Relaxed structures from a DFT study of the Sb vacancy at the coherent twin boundary on (111) in GaSb (F-43m)

They can include metastable forms and reference structures, such as a clean host or a free molecule. Learned potentials proposed many of the starting structures, and made any amorphous part.

A guest at one site (Ga120Sb119, charge +1), relaxed in r2SCAN:
239
Lattice="13.009 -7.5107 0 0 15.0215 0 0 0 35.4334" pbc="T T T"
Ga 8.665 -0.003 -0.001
Ga 6.509 3.744 -0.003
Ga 10.813 3.737 0.024
Ga 4.345 7.508 0
Ga 2.197 11.247 0.024
Ga 6.501 11.254 -0.003
Ga 4.339 -0.031 0.059
Ga 8.672 7.48 0.058
Sb 10.777 -3.745 2.621
Sb 8.602 0.021 2.648
Sb 2.234 3.768 2.623
Sb 6.504 3.751 2.647
Sb 0 7.475 2.646
Sb 4.407 7.537 2.649
Sb 6.507 11.263 2.647
Sb 4.049 -0.075 2.694
Sb 10.895 3.799 2.665
Sb 8.959 7.436 2.693
Sb 2.114 11.311 2.665
Ga 6.373 -1.241 3.525
Ga 10.797 -1.225 3.541
Ga 4.352 2.43 3.533
Ga 8.692 2.543 3.537
Ga 2.211 6.29 3.541
Ga 6.636 6.271 3.524
Ga 11.487 6.324 3.482
Ga 8.658 9.94 3.532
Ga 0 9.968 3.515
Ga 4.317 10.057 3.539
Ga 1.521 13.836 3.483
Ga 0.002 2.931 3.691
Sb 10.902 6.256 6.127
Sb 2.108 13.767 6.128
Sb 8.673 -5.005 6.18
Sb 6.485 -1.242 6.173
Sb 10.828 -1.244 6.187
Sb 4.338 2.506 6.18
Sb 8.683 2.505 6.182
Sb 2.182 6.267 6.187
Sb 6.525 6.268 6.172
Sb 0.001 10.032 6.177
Sb 4.329 10.016 6.183
Sb 0.001 2.485 6.252
Ga 8.703 5.018 7.032
Ga 4.309 12.53 7.032
Ga 8.659 -2.502 7.067
Ga 2.198 1.216 7.079
Ga 6.506 1.259 7.073
Ga 10.857 1.265 7.076
Ga 0.001 5.039 7.078
Ga 4.353 5.009 7.067
Ga 10.814 8.726 7.079
Ga 2.155 8.776 7.076
Ga 6.507 8.769 7.072
Ga 0.001 12.526 7.139
Sb 4.318 -2.491 9.715
Sb 8.663 -2.502 9.737
Sb 2.167 1.25 9.746
Sb 6.508 1.258 9.74
Sb 10.841 1.253 9.743
Sb 0 5.011 9.748
Sb 4.345 5.009 9.737
Sb 8.69 5.019 9.715
Sb 2.167 8.764 9.744
Sb 6.499 8.768 9.739
Sb 10.841 8.76 9.746
Sb -0.001 12.509 9.788
Ga 8.669 -5.006 10.627
Ga 2.165 -1.25 10.646
Ga 6.491 -1.25 10.618
Ga 10.831 -1.249 10.628
Ga -0.001 2.504 10.63
Ga 4.338 2.505 10.627
Ga 8.676 2.516 10.62
Ga 2.176 6.261 10.628
Ga 6.516 6.261 10.618
Ga 10.841 6.26 10.646
Ga -0.001 10.002 10.649
Ga 4.331 10.027 10.621
Sb 8.672 -5.006 13.278
Sb 6.5 -1.251 13.271
Sb 10.84 -1.253 13.279
Sb 2.171 -1.249 13.292
Sb 0 2.505 13.28
Sb 4.338 2.505 13.278
Sb 8.674 2.51 13.273
Sb 2.169 6.258 13.279
Sb 6.509 6.26 13.271
Sb 10.838 6.262 13.292
Sb 0 10.01 13.294
Sb 4.336 10.021 13.273
Ga 6.504 -3.753 14.161
Ga 10.839 -3.756 14.163
Ga 0 0.001 14.167
Ga 4.339 0.003 14.168
Ga 8.67 0.003 14.153
Ga 2.169 3.755 14.163
Ga 6.505 3.758 14.16
Ga 10.839 3.755 14.168
Ga 0 7.506 14.168
Ga 4.339 7.514 14.153
Ga 8.67 7.514 14.168
Ga 2.169 11.266 14.168
Sb 6.504 -3.755 16.815
Sb 10.841 -3.756 16.817
Sb 0 0.001 16.82
Sb 4.339 0.001 16.82
Sb 8.672 0 16.81
Sb 2.169 3.754 16.817
Sb 6.505 3.756 16.815
Sb 10.84 3.754 16.821
Sb 0 7.507 16.821
Sb 4.338 7.511 16.81
Sb 8.671 7.512 16.82
Sb 2.169 11.265 16.821
Ga 4.337 -2.504 17.701
Ga 8.672 -2.503 17.697
Ga 10.839 1.249 17.7
Ga 2.169 1.251 17.702
Ga 6.506 1.252 17.7
Ga 0 5.003 17.703
Ga 4.336 5.008 17.697
Ga 8.671 5.007 17.701
Ga 2.169 8.76 17.699
Ga 6.502 8.763 17.701
Ga 10.84 8.762 17.702
Ga 0 12.517 17.701
Sb 8.673 -2.505 20.354
Sb 2.169 1.25 20.357
Sb 10.841 1.249 20.355
Sb 6.506 1.25 20.356
Sb 0 5.004 20.357
Sb 4.337 5.006 20.354
Sb 8.672 5.005 20.356
Sb 2.169 8.76 20.355
Sb 6.503 8.761 20.356
Sb 10.841 8.76 20.357
Sb 0 12.516 20.356
Sb 4.337 12.516 20.356
Ga 6.504 -1.254 21.238
Ga 10.84 -1.255 21.238
Ga 0 2.5 21.239
Ga 4.337 2.502 21.236
Ga 8.673 2.502 21.238
Ga 2.168 6.256 21.238
Ga 6.504 6.256 21.238
Ga 10.84 6.256 21.238
Ga 0 10.011 21.237
Ga 4.335 10.012 21.239
Ga 8.671 10.013 21.236
Ga 2.168 13.766 21.238
Sb 6.505 -1.256 23.893
Sb 10.84 -1.255 23.893
Sb 0 2.5 23.893
Sb 4.338 2.501 23.891
Sb 8.673 2.5 23.893
Sb 2.169 6.256 23.893
Sb 6.505 6.255 23.893
Sb 10.84 6.254 23.893
Sb 0 10.011 23.893
Sb 4.337 10.011 23.894
Sb 8.672 10.011 23.892
Sb 2.169 13.765 23.893
Ga 10.84 -3.76 24.776
Ga 4.336 -0.003 24.777
Ga 8.671 -0.004 24.779
Ga 10.84 3.75 24.781
Ga 2.169 3.751 24.776
Ga 6.504 3.751 24.78
Ga 0 7.507 24.778
Ga 4.337 7.507 24.779
Ga 8.672 7.507 24.777
Ga 2.168 11.261 24.781
Ga 6.504 11.262 24.781
Ga 0 15.016 24.775
Sb 10.84 -3.758 27.452
Sb 4.339 -0.005 27.453
Sb 8.672 -0.004 27.454
Sb 10.839 3.747 27.458
Sb 2.171 3.753 27.452
Sb 6.507 3.751 27.457
Sb 0.001 7.505 27.454
Sb 4.339 7.507 27.454
Sb 8.672 7.506 27.453
Sb 2.173 11.258 27.458
Sb 6.505 11.262 27.457
Sb 0.001 15.015 27.45
Ga 6.507 -1.256 28.342
Ga 10.84 -1.254 28.337
Ga 0.002 2.499 28.325
Ga 4.337 2.498 28.337
Ga 8.671 2.496 28.349
Ga 2.172 6.257 28.337
Ga 6.505 6.255 28.342
Ga 10.842 6.253 28.332
Ga 0.002 10.01 28.338
Ga 4.342 10.007 28.349
Ga 8.676 10.009 28.337
Ga 2.171 13.764 28.332
Sb 6.504 -1.259 30.997
Sb 10.837 -1.252 30.991
Sb 0.001 2.504 30.982
Sb 4.344 2.503 30.995
Sb 8.664 2.492 31.007
Sb 10.833 6.247 30.99
Sb 2.173 6.258 30.992
Sb 6.506 6.252 30.997
Sb 0 9.997 30.996
Sb 4.346 10.002 31.007
Sb 8.666 10.013 30.995
Sb 2.177 13.758 30.99
Ga 2.168 1.246 31.843
Ga 10.844 8.756 31.843
Ga 0.001 12.51 31.845
Ga 8.675 -2.505 31.881
Ga 6.496 1.237 31.899
Ga 10.836 1.247 31.887
Ga 0.001 5.01 31.856
Ga 4.336 5.006 31.881
Ga 8.667 4.996 31.884
Ga 6.515 8.748 31.898
Ga 2.175 8.758 31.887
Ga 4.344 12.506 31.884
Sb 8.663 -2.506 34.538
Sb 10.834 1.245 34.545
Sb 2.222 1.271 34.528
Sb 0.001 5.028 34.512
Sb 4.346 5.005 34.539
Sb 8.672 5.001 34.539
Sb 2.174 8.756 34.545
Sb 10.787 8.782 34.528
Sb 0 12.437 34.528
Sb 4.338 12.512 34.539
Sb 6.486 1.237 34.56
Sb 6.523 8.748 34.56
Ga 0.001 15.003 34.985
Ga 10.857 -3.726 35.398
Ga 2.154 3.785 35.399
Ga 0.001 7.52 35.43

A guest at one site (Ga120Sb119, charge +1), relaxed in r2SCAN:
239
Lattice="13.009 -7.5107 0 0 15.0215 0 0 0 35.4334" pbc="T T T"
Ga 10.896 -3.756 0.031
Ga 0.038 0.014 0.014
Ga 2.201 11.303 0.031
Sb 6.547 -3.749 2.638
Sb 8.708 0.008 2.638
Sb 10.881 3.772 2.638
Sb 0.033 7.533 2.638
Sb 4.368 7.526 2.638
Sb 8.714 7.526 2.638
Sb 10.923 -3.762 2.707
Sb 0.048 0.02 2.686
Sb 4.372 0.013 2.656
Sb 2.204 3.769 2.657
Sb 6.54 3.768 2.653
Sb 2.21 11.329 2.706
Ga 8.72 -4.994 3.523
Ga 6.544 -1.248 3.516
Ga 10.879 -1.237 3.52
Ga 4.366 2.513 3.526
Ga 8.717 2.515 3.512
Ga 2.198 6.279 3.516
Ga 6.544 6.28 3.512
Ga 10.879 6.273 3.529
Ga 0.042 10.037 3.523
Ga 4.375 10.028 3.519
Ga 2.216 -1.175 3.645
Ga 0.097 2.495 3.645
Sb 8.74 -4.985 6.178
Sb 6.537 -1.247 6.165
Sb 10.876 -1.226 6.172
Sb 4.408 2.537 6.19
Sb 8.735 2.516 6.161
Sb 2.195 6.272 6.165
Sb 6.554 6.295 6.161
Sb 10.885 6.277 6.185
Sb 4.383 10.02 6.172
Sb 0.059 10.05 6.178
Sb 2.24 -1.065 6.358
Sb 0.205 2.46 6.359
Ga 10.929 -6.228 7.038
Ga 4.353 -2.497 7.032
Ga 8.708 -2.482 7.05
Ga 6.577 1.26 7.034
Ga 0.021 5.006 7.032
Ga 8.707 5.019 7.046
Ga 4.387 5.054 7.034
Ga 2.211 8.77 7.05
Ga 0.078 12.567 7.038
Ga 10.899 1.279 7.056
Ga 6.563 8.787 7.056
Ga 2.451 1.407 7.655
Sb 4.405 -2.544 9.711
Sb 8.658 -2.521 9.725
Sb 6.414 1.249 9.688
Sb 10.788 1.244 9.724
Sb 4.295 4.919 9.688
Sb 8.653 4.988 9.72
Sb 12.942 4.977 9.711
Sb 0.006 5.076 9.711
Sb 2.152 8.747 9.725
Sb 6.477 8.709 9.724
Sb 10.787 8.709 9.712
Ga 3.913 2.251 10.105
Ga 10.799 -1.252 10.645
Ga 6.523 -1.223 10.635
Ga 8.596 2.49 10.617
Ga 12.977 2.451 10.639
Ga 2.209 6.249 10.635
Ga 6.461 6.188 10.618
Ga 4.322 9.967 10.645
Ga 8.617 10.002 10.639
Ga 10.799 6.227 10.675
Ga 12.623 -4.789 10.768
Ga 2.171 13.316 10.767
Sb 4.206 2.421 12.958
Sb 12.989 -5.031 13.337
Sb 6.475 -1.271 13.278
Sb 10.808 -1.27 13.289
Sb 8.614 2.471 13.261
Sb 12.965 2.471 13.283
Sb 2.143 6.232 13.278
Sb 6.453 6.213 13.261
Sb 10.783 6.218 13.305
Sb 4.311 9.985 13.289
Sb 8.629 9.982 13.283
Sb 2.144 13.754 13.336
Ga 6.37 3.67 14.034
Ga 4.325 0.04 14.127
Ga 2.204 3.715 14.127
Ga 10.777 -3.769 14.179
Ga 8.634 -0.022 14.171
Ga 12.985 -0.034 14.173
Ga 10.786 3.709 14.171
Ga 4.305 7.478 14.171
Ga 8.611 7.475 14.171
Ga 12.942 7.465 14.174
Ga 2.131 11.207 14.179
Ga 6.469 11.251 14.173
Sb 6.435 3.708 16.726
Sb 10.812 -3.78 16.828
Sb 4.31 -0.008 16.787
Sb 8.646 -0.018 16.821
Sb 12.985 -0.023 16.821
Sb 2.155 3.726 16.787
Sb 10.804 3.725 16.818
Sb 4.313 7.486 16.821
Sb 8.634 7.483 16.818
Sb 12.985 7.49 16.824
Sb 2.139 11.243 16.828
Sb 6.479 11.246 16.821
Ga 8.643 -2.519 17.709
Ga 12.996 -2.533 17.688
Ga 2.15 1.234 17.699
Ga 6.473 1.237 17.693
Ga 10.815 1.225 17.711
Ga 4.314 4.976 17.693
Ga 8.608 4.963 17.658
Ga 12.973 4.983 17.704
Ga 2.146 8.734 17.709
Ga 6.474 8.743 17.711
Ga 10.808 8.733 17.704
Ga 4.311 12.51 17.688
Sb 12.997 -2.526 20.345
Sb 6.485 1.238 20.348
Sb 4.321 4.986 20.348
Sb 8.638 4.98 20.324
Sb 4.318 12.507 20.345
Sb 8.657 -2.52 20.36
Sb 2.152 1.235 20.352
Sb 10.824 1.234 20.361
Sb 12.989 4.989 20.356
Sb 2.152 8.746 20.36
Sb 6.487 8.746 20.361
Sb 10.821 8.743 20.356
Ga 12.993 -5.026 21.239
Ga 6.486 -1.265 21.237
Ga 10.83 -1.271 21.24
Ga 4.319 2.486 21.243
Ga 8.653 2.487 21.238
Ga 12.992 2.486 21.245
Ga 2.154 6.238 21.237
Ga 6.486 6.239 21.238
Ga 10.809 6.233 21.225
Ga 4.321 10.004 21.24
Ga 8.655 9.997 21.245
Ga 2.15 13.754 21.239
Sb 13.003 -5.018 23.893
Sb 6.498 -1.262 23.891
Sb 10.838 -1.264 23.893
Sb 4.33 2.492 23.895
Sb 8.666 2.493 23.892
Sb 13.003 2.493 23.897
Sb 2.163 6.247 23.891
Sb 6.499 6.247 23.892
Sb 10.828 6.244 23.882
Sb 4.331 10.007 23.893
Sb 8.667 10.003 23.897
Sb 2.162 13.759 23.893
Ga 10.836 -3.766 24.784
Ga 4.332 -0.011 24.786
Ga 8.668 -0.011 24.781
Ga 13.006 -0.011 24.785
Ga 2.163 3.745 24.786
Ga 6.499 3.744 24.784
Ga 10.834 3.745 24.784
Ga 4.331 7.501 24.781
Ga 8.667 7.499 24.784
Ga 12.999 7.497 24.776
Ga 2.163 11.256 24.784
Ga 6.5 11.257 24.785
Sb 6.513 -3.759 27.459
Sb 10.849 -3.759 27.457
Sb 0.005 -0.004 27.452
Sb 4.346 -0.005 27.46
Sb 8.68 -0.004 27.455
Sb 2.175 3.755 27.46
Sb 6.51 3.752 27.456
Sb 10.847 3.753 27.458
Sb 0.008 7.509 27.459
Sb 4.343 7.508 27.455
Sb 8.68 7.506 27.458
Sb 2.175 11.264 27.457
Ga 8.684 -5.01 28.347
Ga 2.176 -1.253 28.343
Ga 10.85 -1.254 28.345
Ga 0.009 2.5 28.343
Ga 4.344 2.501 28.345
Ga 8.68 2.501 28.344
Ga 6.512 6.256 28.344
Ga 10.85 6.257 28.349
Ga 0.009 10.015 28.347
Ga 4.345 10.013 28.345
Ga 6.517 -1.256 28.353
Ga 2.177 6.261 28.353
Sb 8.694 -5.007 31.002
Sb 6.528 -1.253 31.01
Sb 2.187 -1.248 30.998
Sb 10.859 -1.249 31
Sb 0.019 2.507 30.998
Sb 4.353 2.506 31
Sb 8.688 2.505 30.998
Sb 2.185 6.269 31.01
Sb 6.52 6.26 30.998
Sb 10.86 6.263 31.005
Sb 0.017 10.022 31.002
Sb 4.354 10.018 30.999
Ga 10.865 -6.254 31.89
Ga 4.355 -2.5 31.884
Ga 8.702 -2.506 31.896
Ga 2.186 1.255 31.883
Ga 6.522 1.254 31.885
Ga 10.859 1.257 31.879
Ga 0.019 5.011 31.884
Ga 4.354 5.01 31.885
Ga 8.69 5.01 31.881
Ga 2.187 8.778 31.896
Ga 6.524 8.765 31.879
Ga 0.023 12.526 31.89
Sb 4.367 -2.495 34.544
Sb 2.196 1.26 34.542
Sb 6.53 1.258 34.544
Sb 10.866 1.263 34.534
Sb 0.03 5.018 34.544
Sb 4.361 5.015 34.544
Sb 8.699 5.015 34.539
Sb 6.533 8.768 34.534
Sb 10.878 -6.25 34.552
Sb 8.719 -2.507 34.559
Sb 2.195 8.793 34.559
Sb 0.032 12.534 34.552
Ga 6.539 -3.75 35.417
Ga 4.361 0.008 35.426
Ga 8.703 0.006 35.417
Ga 2.194 3.762 35.427
Ga 6.531 3.763 35.427
Ga 10.872 3.767 35.417
Ga 0.028 7.527 35.417
Ga 4.363 7.523 35.417
Ga 8.705 7.52 35.417

A guest at one site (Ga120Sb119, charge +1), relaxed in r2SCAN:
239
Lattice="13.009 -7.5107 0 0 15.0215 0 0 0 35.4334" pbc="T T T"
Ga 8.66 7.507 0.005
Ga 2.165 11.278 0.005
Sb 4.329 -0.06 2.635
Sb 8.692 -0.013 2.616
Sb 2.104 3.791 2.634
Sb 6.551 3.789 2.634
Sb 10.848 3.759 2.648
Sb 4.337 7.511 2.644
Sb 6.503 11.256 2.647
Sb -0.001 15.019 2.644
Sb 10.835 -3.762 2.653
Sb 0.002 7.515 2.653
Sb 8.655 7.499 2.667
Sb 2.168 11.284 2.666
Ga 4.326 2.508 3.093
Ga 6.541 -1.255 3.506
Ga 10.85 -1.258 3.53
Ga 8.693 2.473 3.507
Ga 10.838 6.265 3.535
Ga 0.007 10.018 3.544
Ga 4.329 10.013 3.534
Ga 8.671 10.005 3.544
Ga 12.984 -5.027 3.561
Ga 2.172 6.289 3.561
Ga 6.484 6.274 3.598
Ga 2.145 13.778 3.597
Sb 6.481 -1.306 6.162
Sb 10.808 -1.234 6.177
Sb 2.25 -0.977 6.23
Sb 0.07 2.523 6.2
Sb 8.71 2.549 6.162
Sb 6.306 6.048 6.231
Sb 2.186 6.186 6.201
Sb 10.842 6.258 6.183
Sb 8.659 9.943 6.193
Sb 4.338 10.013 6.182
Sb 0.059 10.057 6.194
Ga 12.968 -2.481 7.039
Ga 2.546 1.758 7.031
Ga 4.086 4.422 7.031
Ga 10.891 -6.266 7.084
Ga 8.673 -2.551 7.086
Ga 10.884 1.271 7.085
Ga 8.626 5.052 7.074
Ga 6.45 8.641 7.071
Ga 2.201 8.719 7.085
Ga 4.273 12.536 7.074
Ga 0.077 12.623 7.07
Ga 6.846 1.055 7.237
Sb 10.866 -6.261 9.747
Sb 12.996 -2.498 9.717
Sb 2.198 1.287 9.691
Sb 10.853 1.254 9.749
Sb 4.319 4.961 9.691
Sb 8.687 5.008 9.741
Sb 2.181 8.738 9.747
Sb 6.505 8.734 9.737
Sb 0.023 12.529 9.736
Sb 4.341 12.502 9.741
Sb 8.675 -2.517 9.75
Sb 6.49 1.258 9.822
Ga 6.504 -1.282 10.646
Ga 10.843 -1.255 10.635
Ga 2.191 -1.23 10.607
Ga 0.026 2.518 10.619
Ga 8.697 2.515 10.645
Ga 2.166 6.225 10.62
Ga 6.495 6.225 10.608
Ga 10.859 6.258 10.633
Ga 0.022 10.017 10.624
Ga 4.344 9.995 10.633
Ga 8.679 9.991 10.625
Ga 4.284 2.531 10.719
Sb 6.512 -1.263 13.295
Sb 10.845 -1.256 13.282
Sb 2.177 -1.24 13.265
Sb 0.016 2.502 13.273
Sb 4.358 2.489 13.344
Sb 8.685 2.501 13.294
Sb 2.176 6.243 13.273
Sb 6.497 6.242 13.265
Sb 10.851 6.253 13.281
Sb 0.014 10.011 13.276
Sb 4.346 10.006 13.281
Sb 8.681 10.001 13.276
Ga 10.851 -3.764 14.158
Ga 0.008 0 14.162
Ga 4.342 -0.021 14.189
Ga 8.68 -0.006 14.171
Ga 2.174 3.749 14.182
Ga 6.524 3.757 14.189
Ga 10.858 3.751 14.168
Ga 0.01 7.503 14.158
Ga 4.338 7.5 14.162
Ga 8.671 7.495 14.153
Ga 2.179 11.271 14.153
Ga 6.515 11.251 14.169
Sb 10.848 -3.762 16.813
Sb 0.007 -0.004 16.816
Sb 4.343 -0.012 16.836
Sb 8.679 -0.005 16.823
Sb 2.174 3.75 16.831
Sb 6.517 3.753 16.836
Sb 10.851 3.75 16.821
Sb 0.007 7.505 16.814
Sb 4.342 7.504 16.816
Sb 8.676 7.501 16.81
Sb 2.176 11.266 16.81
Sb 6.512 11.258 16.822
Ga 8.68 -2.511 17.703
Ga 2.172 1.245 17.709
Ga 6.511 1.245 17.71
Ga 10.849 1.246 17.703
Ga 0.003 5.003 17.705
Ga 4.342 5.003 17.708
Ga 8.684 5.004 17.711
Ga 2.174 8.76 17.696
Ga 6.51 8.753 17.702
Ga 10.844 8.756 17.696
Ga 0.009 12.514 17.701
Ga 4.343 12.506 17.711
Sb 8.679 -2.509 20.357
Sb 2.172 1.246 20.361
Sb 6.51 1.247 20.363
Sb 10.847 1.247 20.357
Sb 0.003 5.003 20.359
Sb 4.342 5.003 20.361
Sb 8.681 5.004 20.363
Sb 2.173 8.759 20.352
Sb 6.51 8.756 20.356
Sb 10.845 8.757 20.352
Sb 0.007 12.514 20.356
Sb 4.342 12.51 20.363
Ga 6.51 -1.258 21.242
Ga 10.844 -1.256 21.242
Ga 0.002 2.498 21.239
Ga 4.34 2.499 21.243
Ga 8.679 2.499 21.242
Ga 2.172 6.256 21.239
Ga 6.51 6.254 21.242
Ga 10.848 6.256 21.241
Ga 0.005 10.01 21.239
Ga 4.341 10.006 21.241
Ga 8.677 10.008 21.239
Ga 2.173 13.764 21.243
Sb 6.509 -1.256 23.895
Sb 10.844 -1.255 23.895
Sb 0.002 2.5 23.893
Sb 4.339 2.5 23.896
Sb 8.678 2.5 23.895
Sb 2.171 6.256 23.893
Sb 6.508 6.256 23.896
Sb 10.846 6.256 23.895
Sb 0.004 10.011 23.893
Sb 4.34 10.008 23.895
Sb 8.676 10.01 23.893
Sb 2.172 13.766 23.896
Ga 10.843 -3.759 24.78
Ga 0.003 -0.003 24.783
Ga 4.339 -0.004 24.78
Ga 8.675 -0.004 24.782
Ga 2.169 3.753 24.78
Ga 6.508 3.751 24.78
Ga 10.845 3.752 24.78
Ga 0.003 7.507 24.78
Ga 4.339 7.506 24.783
Ga 8.676 7.506 24.78
Ga 2.172 11.261 24.78
Ga 6.507 11.261 24.78
Sb 10.843 -3.758 27.454
Sb 0.003 -0.002 27.457
Sb 4.339 -0.003 27.454
Sb 8.676 -0.002 27.456
Sb 2.168 3.755 27.456
Sb 6.508 3.753 27.454
Sb 10.845 3.754 27.455
Sb 0.003 7.509 27.455
Sb 4.339 7.508 27.457
Sb 8.676 7.508 27.454
Sb 2.172 11.263 27.454
Sb 6.507 11.262 27.455
Ga 8.676 -5.01 28.34
Ga 2.172 -1.254 28.339
Ga 6.508 -1.255 28.338
Ga 10.845 -1.254 28.34
Ga 0.001 2.502 28.342
Ga 4.338 2.502 28.335
Ga 8.677 2.503 28.338
Ga 2.17 6.259 28.343
Ga 6.509 6.257 28.339
Ga 10.844 6.257 28.342
Ga 0.005 10.013 28.34
Ga 4.34 10.013 28.342
Sb 13.005 -5.009 30.999
Sb 6.506 -1.256 30.993
Sb 10.841 -1.253 30.995
Sb 4.335 2.503 30.99
Sb 8.677 2.502 30.993
Sb 2.167 6.262 30.999
Sb 6.506 6.259 30.995
Sb 10.842 6.258 30.998
Sb 0.003 10.014 30.994
Sb 4.337 10.011 30.998
Sb 8.673 10.01 30.994
Sb 2.168 13.766 30.994
Ga 4.337 -2.504 31.874
Ga 8.675 -2.508 31.873
Ga 2.168 1.25 31.867
Ga 6.505 1.251 31.86
Ga 10.846 1.251 31.873
Ga 0.001 5.006 31.876
Ga 4.337 5.007 31.867
Ga 8.673 5.006 31.874
Ga 2.169 8.766 31.885
Ga 6.507 8.762 31.878
Ga 10.837 8.76 31.885
Ga 0.001 12.515 31.878
Sb 8.675 -2.511 34.531
Sb 12.998 -2.499 34.536
Sb 2.158 1.247 34.528
Sb 6.509 1.248 34.52
Sb 10.847 1.252 34.531
Sb 4.335 5.016 34.528
Sb 8.681 5.01 34.536
Sb 2.167 8.772 34.546
Sb 6.503 8.762 34.537
Sb 10.831 8.757 34.546
Sb -0.001 12.517 34.537
Sb 4.337 12.508 34.535
Ga 6.509 -3.757 35.423
Ga 10.839 -3.762 35.428
Ga 4.337 0.001 35.383
Ga 8.679 -0.004 35.394
Ga 2.167 3.755 35.385
Ga 6.504 3.754 35.382
Ga 10.844 3.751 35.423
Ga 0.004 7.515 35.428
Ga 4.335 7.518 35.422
Ga 13.001 7.507 35.422
